Relaxed structures: F-43m AlAs(110) on Fm-3m MgO(100)

3 cells of AlAs(110) on 8 of MgO(100), with [1-10] along [001]; the film is strained by +4.4% and −1.5% in the plane and −0.2% along its normal. The learned potential PET-MAD placed the film on the substrate, for up to three pairs of terminations. DFT then relaxed up to 6 Å on each side of the interface, with the rest of the substrate held and the rest of the film rigid, and the same atoms of each slab alone.

The interface (27 Al, 27 As, 72 Mg and 72 O atoms), relaxed in r2SCAN+rVV10:
198
Lattice="2.9591 2.9591 0 -11.8363 11.8363 0 0 0 50.4" pbc="T T F"
O 1.477 1.479 7.274
Mg -0.003 2.959 7.29
Mg 2.956 2.959 7.29
O -1.482 4.438 7.274
O 1.477 4.438 7.274
Mg -2.962 5.918 7.29
Mg -0.003 5.918 7.29
O -4.441 7.397 7.274
O -1.482 7.397 7.274
Mg -5.921 8.877 7.29
Mg -2.962 8.877 7.29
O -7.4 10.357 7.274
O -4.441 10.356 7.274
Mg -8.88 11.836 7.29
Mg -5.921 11.836 7.29
O -7.4 13.316 7.274
Mg 1.477 1.479 9.378
O -0.003 2.958 9.397
O 2.956 2.958 9.397
Mg -1.482 4.439 9.378
Mg 1.477 4.439 9.378
O -2.962 5.918 9.397
O -0.003 5.918 9.397
Mg -4.441 7.397 9.378
Mg -1.482 7.397 9.378
O -5.921 8.877 9.397
O -2.962 8.877 9.397
Mg -7.4 10.357 9.378
Mg -4.441 10.357 9.378
O -8.88 11.836 9.397
O -5.921 11.836 9.397
Mg -7.4 13.316 9.378
O 1.478 1.479 11.49
Mg -0.002 2.959 11.473
Mg 2.957 2.959 11.473
O -1.481 4.438 11.49
O 1.478 4.438 11.49
Mg -2.961 5.918 11.473
Mg -0.002 5.918 11.473
O -4.44 7.397 11.49
O -1.481 7.397 11.49
Mg -5.92 8.877 11.473
Mg -2.961 8.877 11.473
O -7.4 10.356 11.49
O -4.44 10.356 11.49
Mg -8.879 11.836 11.473
Mg -5.92 11.836 11.473
O -7.4 13.315 11.49
O 0 0 13.573
Mg -1.479 1.479 13.573
Mg 1.48 1.48 13.573
O -2.959 2.959 13.573
O 0 2.959 13.573
Mg -4.439 4.439 13.573
Mg -1.48 4.439 13.573
O -5.918 5.918 13.573
O -2.959 5.918 13.573
Mg -7.398 7.398 13.573
Mg -4.439 7.398 13.573
O -8.877 8.877 13.573
O -5.918 8.877 13.573
Mg -10.357 10.357 13.573
Mg -7.398 10.357 13.573
O -8.877 11.836 13.573
Mg 0 0 15.665
O -1.479 1.479 15.665
O 1.48 1.48 15.665
Mg -2.959 2.959 15.665
Mg 0 2.959 15.665
O -4.439 4.439 15.665
O -1.48 4.439 15.665
Mg -5.918 5.918 15.665
Mg -2.959 5.918 15.665
O -7.398 7.398 15.665
O -4.439 7.398 15.665
Mg -8.877 8.877 15.665
Mg -5.918 8.877 15.665
O -10.357 10.357 15.665
O -7.398 10.357 15.665
Mg -8.877 11.836 15.665
O 0 0 17.757
Mg -1.479 1.479 17.757
Mg 1.48 1.48 17.757
O -2.959 2.959 17.757
O 0 2.959 17.757
Mg -4.439 4.439 17.757
Mg -1.48 4.439 17.757
O -5.918 5.918 17.757
O -2.959 5.918 17.757
Mg -7.398 7.398 17.757
Mg -4.439 7.398 17.757
O -8.877 8.877 17.757
O -5.918 8.877 17.757
Mg -10.357 10.357 17.757
Mg -7.398 10.357 17.757
O -8.877 11.836 17.757
O -4.434 4.434 19.84
O -4.442 7.401 19.845
Mg -11.83 11.83 19.844
O -10.353 13.312 19.847
O -1.463 1.462 19.859
Mg -2.961 2.961 19.86
Mg -0.007 2.966 19.852
O -1.466 4.425 19.854
Mg -5.922 5.922 19.861
Mg -2.963 5.922 19.852
O -7.408 7.408 19.855
Mg -8.878 8.878 19.883
Mg -5.92 8.879 19.866
O -10.368 10.367 19.88
O -7.413 10.372 19.874
Mg -8.866 11.825 19.869
Mg 1.479 1.479 21.851
O -2.945 2.945 21.933
Mg -4.443 4.443 21.941
O -5.919 5.919 21.935
O -2.952 5.911 21.917
O -5.925 8.883 21.945
Mg -1.473 1.473 21.967
O 0.041 2.918 21.984
Mg -1.483 4.442 21.957
Mg -7.393 7.393 21.978
Mg -4.438 7.397 21.959
O -8.894 8.894 21.98
Mg -10.362 10.362 22.038
Mg -7.398 10.357 21.999
O -11.831 11.831 22.033
O -8.923 11.882 22.037
O -1.459 1.458 23.962
O -4.418 4.418 23.987
Mg -2.973 5.932 23.998
O -4.431 7.39 24.037
Mg -5.894 8.852 24.024
Mg -2.971 2.971 24.059
Mg -0.081 3.04 24.125
O -1.496 4.455 24.072
Mg -5.904 5.903 24.117
O -7.384 7.383 24.064
O -7.387 10.345 24.073
Mg -5.893 11.811 24.143
O -7.447 13.364 24.105
Mg 2.942 2.975 24.237
Mg -8.818 11.777 24.185
O -10.356 13.313 24.887
Al 1.15 1.806 26.695
As 1.681 4.233 26.884
As -2.164 8.075 26.934
As -6.043 11.954 26.958
Al -2.828 5.78 27.568
Al -6.775 9.726 27.595
As -9.558 12.51 28.755
Al -7.113 13.024 28.91
Al 0.928 4.984 29.022
Al -3.058 8.968 29.043
As -1.527 4.479 29.092
As -5.481 8.432 29.125
Al 1.38 1.572 30.932
As 1.898 4.013 31.046
Al -2.583 5.535 31.048
As -2.062 7.973 31.047
As -6.079 11.99 30.959
Al -6.583 9.534 31.065
As -1.582 4.534 33.016
Al 0.859 5.051 33.016
As -5.527 8.48 33.016
Al -3.086 8.996 33.016
As -9.473 12.425 33.016
Al -7.032 12.942 33.016
Al 1.352 1.599 35.016
As 1.871 4.041 35.016
Al -2.593 5.544 35.016
As -2.075 7.987 35.016
Al -6.539 9.49 35.016
As -6.02 11.932 35.016
As -1.582 4.534 37.016
Al 0.859 5.051 37.016
As -5.527 8.48 37.016
Al -3.086 8.996 37.016
As -9.473 12.425 37.016
Al -7.032 12.942 37.016
Al 1.344 1.609 38.998
As 1.852 4.06 39.033
Al -2.601 5.554 38.998
As -2.093 8.006 39.033
Al -6.547 9.499 38.998
As -6.039 11.951 39.033
As -1.574 4.524 41.001
As -5.519 8.47 41.001
As -9.464 12.415 41.001
Al 0.868 5.043 41.1
Al -3.078 8.989 41.1
Al -7.023 12.934 41.1
Al 1.054 1.893 42.556
Al -2.892 5.838 42.556
Al -6.837 9.784 42.556
As 1.75 4.155 43.212
As -2.196 8.101 43.212
As -6.141 12.046 43.212

The strained slab of F-43m AlAs(110) alone (27 Al and 27 As atoms), relaxed in r2SCAN+rVV10:
54
Lattice="2.9591 2.9591 0 -11.8363 11.8363 0 0 0 30.24" pbc="T T F"
As 1.737 4.162 6.928
As -2.211 8.108 6.927
As -6.155 12.053 6.928
Al 1.042 1.898 7.582
Al -2.905 5.844 7.584
Al -6.85 9.789 7.582
Al 0.856 5.047 9.039
Al -3.089 8.992 9.038
Al -7.035 12.938 9.038
As -1.585 4.529 9.136
As -5.532 8.475 9.135
As -9.477 12.42 9.135
Al 1.335 1.611 11.137
As 1.844 4.06 11.103
Al -2.611 5.557 11.139
As -2.101 8.007 11.103
Al -6.557 9.503 11.137
As -6.048 11.952 11.103
As -1.591 4.537 13.117
Al 0.85 5.053 13.117
As -5.536 8.482 13.117
Al -3.096 8.999 13.117
As -9.482 12.427 13.117
Al -7.041 12.944 13.117
Al 1.343 1.601 15.117
As 1.861 4.043 15.117
Al -2.602 5.546 15.117
As -2.084 7.989 15.117
Al -6.548 9.492 15.117
As -6.029 11.934 15.117
As -1.591 4.537 17.118
Al 0.85 5.053 17.118
As -5.536 8.482 17.118
Al -3.096 8.999 17.118
As -9.482 12.427 17.118
Al -7.041 12.944 17.118
Al 1.335 1.611 19.099
As 1.843 4.063 19.135
Al -2.61 5.556 19.099
As -2.102 8.008 19.135
Al -6.556 9.502 19.099
As -6.048 11.953 19.135
As -1.583 4.527 21.103
As -5.528 8.472 21.103
As -9.474 12.417 21.103
Al 0.859 5.045 21.201
Al -3.087 8.991 21.201
Al -7.032 12.936 21.201
Al 1.044 1.895 22.658
Al -2.901 5.841 22.658
Al -6.846 9.786 22.658
As 1.741 4.157 23.313
As -2.205 8.103 23.313
As -6.15 12.048 23.313
